Relaxed structures from a DFT study of gaseous SnMe(NH2); name: amido(methyl)tin

They can include metastable forms and fragments. An ion may have rearranged or come apart. Learned potentials proposed many of the starting structures.

The neutral form of SnMe(NH2) (1 C, 5 H, 1 N and 1 Sn atoms, singlet), relaxed in ωB97X-D3(BJ):
8
pbc="F F F"
Sn 1.089 -0.515 0.882
C 0.716 0.669 -0.909
H 0.202 0.056 -1.656
H 0.066 1.515 -0.666
H 1.637 1.053 -1.35
N -0.869 -0.859 1.176
H -1.234 -1.402 1.942
H -1.608 -0.516 0.582

The cation of SnMe(NH2) (1 C, 5 H, 1 N and 1 Sn atoms, charge +1, doublet), relaxed in ωB97X-D3(BJ):
8
pbc="F F F"
Sn 0.785 -0.417 0.78
C 0.835 0.776 -1.041
H 0.414 0.121 -1.806
H 0.194 1.632 -0.821
H 1.861 1.063 -1.252
N -1.015 -0.955 1.285
H -1.232 -1.513 2.098
H -1.842 -0.707 0.758

The anion of SnMe(NH2) (1 C, 5 H, 1 N and 1 Sn atoms, charge -1, doublet), relaxed in ωB97X-D3(BJ):
8
pbc="F F F"
Sn 0.907 -1.188 0.344
C 0.746 0.653 -0.909
H -0.169 0.633 -1.512
H 0.714 1.535 -0.26
H 1.601 0.749 -1.587
N -0.891 -0.654 1.379
H -1.332 -1.462 1.809
H -1.576 -0.268 0.736
